Relaxed structures: amorphous Co71B17Y12

A learned potential made each cell by melting and quenching, and DFT then relaxed it at 0 K.

A cell of the glass, with its volume free (17 B, 71 Co and 12 Y atoms), relaxed in r2SCAN:
100
Lattice="10.6763 0 0 0 10.6763 0 0 0 10.6763" pbc="T T T"
B 4.723 0.82 0.145
Co 6.24 2.18 0.088
Co 0.844 5.402 0.223
Co 3.741 2.567 0.319
Co 8.745 2.968 0.33
Co 8.524 5.441 0.292
Co 3.515 6.438 0.317
Co 2.546 8.641 0.351
B 7.701 9.376 0.403
Co 0.491 3.096 0.634
Co 0.387 7.774 0.706
Co 5.321 4.732 0.814
Co 8.742 7.735 0.893
Co 10.049 1.146 1.3
B 9.844 4.443 1.339
Co 6.138 10.451 1.286
B 10.084 6.205 1.478
Co 4.586 8.155 1.637
Co 2.824 4.444 1.716
Co 3.74 10.551 1.667
Co 7.269 3.919 1.799
Co 7.004 6.343 1.837
Co 0.708 9.983 1.86
Co 7.765 1.544 2.099
Co 2.092 6.72 2.105
Co 8.678 10.062 2.066
Co 6.904 8.542 2.379
Co 0.571 4.926 2.641
Y 5.079 2.273 2.745
Co 2.477 8.942 2.714
Co 9.748 2.945 2.759
Y 1.835 1.82 2.863
Y 4.889 5.657 3.561
Y 10.189 8.197 3.632
Co 10.137 0.557 3.654
Y 8.614 5.224 3.849
B 2.209 5.319 3.798
Co 7.643 2.65 4.065
Co 2.487 7.39 4.313
Y 4.643 9.474 4.307
Co 6.881 7.576 4.482
Co 0.744 3.8 4.635
Co 3.098 3.693 4.668
Co 1.706 9.916 4.678
Y 7.688 10.571 4.922
Co 9.734 2.337 5.095
Co 0.57 6.02 5.063
Co 5.852 2.924 5.449
Co 1.377 1.479 5.523
B 2.97 5.813 5.5
Co 4.473 7.141 5.893
Co 10.286 10.459 5.916
Co 9.265 6.768 6.013
Co 4.039 1.895 6.295
Co 7.848 2.465 6.531
B 2.469 2.993 6.501
Co 4.275 4.41 6.511
Co 3.382 10.466 6.52
B 0.727 3.096 6.638
Co 9.982 4.579 6.648
Co 6.736 7.902 6.729
Co 1.806 4.794 6.83
Y 1.55 7.858 6.841
B 1.388 10.456 6.783
Co 8.901 8.801 6.859
Y 7.006 5.193 7
Co 6.017 0.745 7.091
Co 10.092 1.791 7.291
B 3.457 6.064 7.378
B 5.084 7.01 7.691
Co 4.923 9.226 7.711
B 6.959 9.594 7.659
Co 8.402 0.307 7.83
Co 1.876 1.437 7.817
Co 5.643 2.946 7.955
Co 0.028 10.098 8.345
Co 3.259 3.263 8.525
Co 2.482 9.746 8.551
Co 4.198 1.015 8.722
Co 7.649 2.198 8.845
Co 0.751 3.48 8.75
Co 9.188 3.888 8.827
Co 4.731 5.29 8.814
Y 9.869 6.705 8.876
Co 3.546 7.598 8.863
Co 2.29 5.491 9.017
Co 8.277 9.077 9.165
Co 6.309 10.564 9.411
Co 10.061 1.526 9.562
B 0.98 8.792 9.629
Co 6.972 4.314 9.741
B 5.017 3.518 9.788
B 1.68 7.155 9.892
Y 6.226 7.372 10.002
Co 4.371 9.593 10.123
B 2.066 3.724 10.317
B 3.617 4.501 10.348
Y 1.862 0.734 10.44
Co 8.144 0.61 10.572
Co 9.962 9.703 10.639

A cell of the glass, with its volume free (17 B, 71 Co and 12 Y atoms), relaxed in r2SCAN:
100
Lattice="10.6118 0 0 0 10.6118 0 0 0 10.6118" pbc="T T T"
Co 0.869 4.968 0.075
Y 7.065 5.012 0.272
Co 4.82 9.095 0.347
Co 7.171 1.997 0.432
Co 5.154 3.05 0.428
Co 1.268 7.272 0.457
Co 0.588 0.812 0.718
Co 7.041 10.358 0.684
Co 7.226 7.929 0.757
Co 9.273 6.578 0.878
Co 3.067 0.091 1.091
Y 2.457 2.854 1.099
Co 5.127 6.942 1.416
Y 9.558 3.251 1.579
Co 3.047 8.245 1.615
Co 9.088 0.592 1.692
Co 5.135 0.792 1.704
Co 2.643 5.604 2.156
Co 5.166 4.676 2.269
Co 0.361 5.564 2.269
Co 0.857 9.487 2.275
Co 5.815 9.073 2.44
Co 8.459 9.101 2.417
B 1.867 0.641 2.536
B 4.867 2.621 2.549
B 1.289 7.38 2.484
B 7.039 0.104 2.745
Co 6.939 2.223 2.735
B 8.965 5.709 2.716
Co 7.182 6.733 2.761
Co 9.937 7.588 3.251
Co 3.686 9.8 3.295
Co 0.182 1.258 3.37
Co 3.369 1.599 3.531
Co 7.389 4.473 3.457
Co 3.491 4.012 3.741
Co 1.253 3.573 3.826
B 9.992 9.775 3.786
Co 8.516 0.677 3.947
Y 4.227 6.989 3.904
Co 9.759 4.32 4.033
B 8.409 2.721 4.13
Co 5.592 0.613 4.155
Co 1.439 5.927 4.343
Co 1.487 8.244 4.284
Co 5.549 3.267 4.515
Co 1.745 10.562 4.51
Co 8.62 6.228 4.724
Y 7.32 8.835 4.845
B 3.714 0.294 5.117
Co 6.304 5.585 5.337
Co 9.998 2.267 5.4
Co 1.969 2.153 5.508
Co 10.092 8.006 5.616
Co 8.024 3.985 5.747
Co 3.298 8.84 5.676
Co 10.188 10.525 5.766
B 1.316 9.327 6.127
Co 4.343 1.943 6.152
Y 7.313 1.298 6.342
Co 5.233 7.572 6.363
Co 5.103 10.059 6.4
Y 3.446 4.929 6.529
Y 10.607 4.804 6.64
Co 1.55 7.305 6.606
Co 5.825 3.654 6.817
Co 7.991 6.838 6.815
Co 2.631 0.225 6.859
Co 8.824 9.184 7.279
Co 0.679 1.676 7.427
B 2.778 2.168 7.55
Co 6.579 8.764 7.734
Co 9.193 2.611 7.788
Co 5.971 6.107 7.918
Co 10.072 7.295 7.88
B 9.596 0.366 8.001
Co 7.759 4.644 7.976
Co 0.683 9.684 7.971
Y 3.419 8.382 8.385
Co 1.474 5.972 8.642
Co 4.169 3.066 8.729
B 5.656 4.308 8.689
Co 7.611 0.008 8.76
Co 1.966 3.704 8.754
Co 6.802 2.669 8.919
Y 4.94 0.612 9.146
B 0.952 7.934 9.11
Co 8.13 7.09 9.232
B 0.24 0.68 9.264
Co 2.17 1.039 9.254
Co 9.598 4.926 9.32
B 8.608 3.209 9.632
Co 0.169 2.794 9.655
Co 5.731 7.44 9.674
B 6.775 9.119 9.748
B 10.412 6.705 9.779
Co 9.033 1.272 9.933
Y 3.704 5.584 10.157
Co 1.805 9.492 10.282
Y 9.601 9.185 10.379

A cell of the glass, with its volume free (17 B, 71 Co and 12 Y atoms), relaxed in r2SCAN:
100
Lattice="10.6773 0 0 0 10.6773 0 0 0 10.6773" pbc="T T T"
Co 4.291 7.721 0.341
B 6.401 7.992 0.318
Co 2.888 3.57 0.359
Co 2.806 6.064 0.435
Co 3.359 9.904 0.401
Co 7.552 9.732 0.564
Co 5.423 0.507 0.786
Y 9.971 0.899 0.916
B 9.734 3.572 0.877
Co 2.22 1.229 1.113
Y 7.254 2.699 1.212
Y 5.397 5.289 1.399
Co 2.005 8.139 1.409
Co 4.389 2.217 1.724
Co 8.547 5.5 1.743
Co 5.415 9.049 1.718
B 1.741 10.134 1.872
Y 0.821 5.324 2.035
Y 9.896 8.491 2.052
B 2.613 2.881 2.237
Co 7.308 7.759 2.198
Co 0.667 2.776 2.295
Co 9.222 3.265 2.766
Co 3.821 10.362 2.764
Y 7.114 0.182 3.342
B 8.017 4.656 3.497
Y 3.671 7.045 3.465
Co 1.714 9.019 3.587
Co 5.328 2.56 3.734
Co 6.676 6.181 3.664
Co 9.599 1.351 4.046
Co 2.728 3.71 4.036
B 6.392 4.228 4.04
Co 9.108 6.56 4.009
Co 5.754 8.673 3.978
Y 1.843 1.075 4.172
Co 0.686 7.013 4.284
B 7.645 7.999 4.33
Co 7.718 2.816 4.631
B 3.352 9.429 4.591
Co 4.653 4.845 4.8
Co 4.693 0.175 5.075
Y 10.394 3.943 5.086
Y 10.153 9.261 5.36
Co 7.87 5.082 5.512
Co 2.361 5.492 5.5
Co 4.096 2.507 5.601
Co 6.217 6.955 5.701
Co 2.246 7.853 5.851
Co 7.005 9.655 5.931
Co 8.45 0.867 6.025
Co 4.576 8.605 5.997
Co 6.276 1.505 6.081
Co 1.852 3.093 6.31
Co 6.04 3.95 6.353
Co 8.399 7.281 6.353
Co 0.212 6.427 6.493
Co 2.553 10.013 6.478
B 9.156 5.255 7.036
Co 3.712 4.295 7.063
Co 8.224 3.157 7.155
Co 3.084 1.427 7.336
B 1.603 4.768 7.343
Co 4.738 6.325 7.256
Co 4.887 10.576 7.475
Co 6.306 8.449 7.694
Co 8.713 9.274 7.663
Co 7.245 5.605 7.765
Co 2.348 6.559 7.775
Y 0.012 1.192 7.906
Co 5.123 2.534 7.968
Co 10.564 4.129 8.005
Co 0.781 8.547 7.973
Co 3.932 8.454 8.182
Co 9.64 6.676 8.485
B 7.82 7.417 8.5
Co 2.268 3.088 8.72
B 8.726 4.576 8.659
B 5.758 4.659 8.762
Co 2.533 10.268 8.78
Y 7.274 0.765 8.887
B 7.104 3.448 8.907
Co 3.867 4.857 9.311
B 3.751 6.759 9.279
Co 5.834 6.795 9.419
Co 1.354 5.317 9.508
B 7.301 8.719 9.523
Co 8.996 2.957 9.698
Co 2.231 8.026 9.746
Co 3.965 1.199 9.754
Co 9.505 9.15 9.776
Co 5.36 9.516 9.758
B 1.81 1.281 9.89
Co 5.264 3.145 10.168
Co 7.375 4.978 10.169
Co 9.805 5.176 10.343
Co 0.661 3.045 10.377
Co 0.185 7.321 10.398
Co 0.988 9.857 10.501
Co 8.21 7.16 10.631

A cell of the glass, with its volume free (17 B, 71 Co and 12 Y atoms), relaxed in r2SCAN:
100
Lattice="10.6706 0 0 0 10.6706 0 0 0 10.6706" pbc="T T T"
B 4.186 3.488 0.118
Co 3.469 10.596 0.141
Co 8.394 4.079 0.167
Co 9.606 9.339 0.413
Co 1.167 9.828 0.378
Co 4.532 5.496 0.529
B 8.457 0.439 0.85
Co 6.947 2.101 0.812
B 9.426 7.348 0.762
Co 7.501 8.303 0.792
Co 5.124 8.709 0.804
Co 2.884 8.27 1.006
Co 9.402 2.198 1.121
Co 4.438 1.738 1.185
Co 6.329 10.607 1.193
B 6.687 4.795 1.334
Co 2.381 6.104 1.393
Y 0.072 4.914 1.502
Y 1.6 1.648 1.849
Co 3.159 3.808 1.841
Co 8.187 6.029 1.813
Co 0.545 7.92 1.886
Co 5.956 6.856 2.01
B 8.267 9.78 2.059
Co 5.443 3.563 2.218
Co 10.156 10.664 2.207
Co 4.126 10.4 2.377
Co 7.986 3.527 2.46
B 5.852 1.571 2.592
Co 9.051 7.909 2.743
Co 1.968 9.661 2.693
Co 7.815 0.943 2.905
Co 4.112 5.701 2.919
Co 6.679 9.063 3.081
Co 4.365 8.191 3.253
Co 9.816 2.245 3.454
Co 2.216 7.211 3.463
Co 6.511 5.142 3.578
B 0.196 6.758 3.74
Co 4.039 2.071 3.756
B 4.503 4.049 3.976
Co 5.507 0.173 4.054
Co 0.296 8.755 4.063
Co 8.979 9.863 4.109
Co 0.486 0.45 4.405
Y 1.888 4.289 4.407
Co 7.066 7.163 4.358
Y 9.28 4.782 4.643
Y 6.691 2.699 4.941
Co 9.21 7.405 5.104
Co 2.321 1.636 5.253
Y 2.652 9.38 5.318
Co 5.569 8.799 5.366
Co 7.294 10.389 5.405
Co 9.36 1.296 5.633
Y 4.468 6.205 5.604
Co 0.802 6.791 5.766
Co 4.102 3.491 6.203
Co 7.172 5.342 6.325
B 0.665 0.859 6.384
Co 0.331 2.812 6.434
Y 4.735 0.71 6.72
Co 7.257 7.661 6.732
Y 9.862 9.29 6.766
B 2.288 3.166 6.924
Co 8.778 3.232 7.069
Co 2.188 5.409 7.131
Co 9.258 6.162 7.233
Co 7.749 1.177 7.262
Co 4.903 8.22 7.536
Co 6.836 9.748 7.585
Co 5.979 3.259 7.741
Co 1.899 1.319 7.818
B 3.509 2.549 8.146
B 3.654 6.458 8.091
Co 0.5 6.863 8.109
Co 5.743 5.869 8.246
B 7.739 6.605 8.487
Co 7.803 4.598 8.594
B 6.449 0.815 8.749
Y 2.361 8.952 8.664
Co 3.843 4.425 8.817
Y 0.472 4.109 8.872
B 3.419 0.825 8.98
Co 6.607 8.134 9.248
Co 8.967 8.228 9.175
Y 10.074 0.927 9.268
Co 7.643 2.361 9.31
Co 5.124 10.045 9.332
Co 4.992 1.927 9.507
Co 2.391 6.21 9.696
Co 4.449 7.346 9.743
B 1.867 0.628 9.809
Co 7.628 10.292 9.827
Co 9.226 6.033 9.903
Co 2.641 2.477 10.05
Co 6.059 3.984 10.199
Co 0.541 7.413 10.338
Co 6.781 6.221 10.464
B 2.623 4.45 10.658
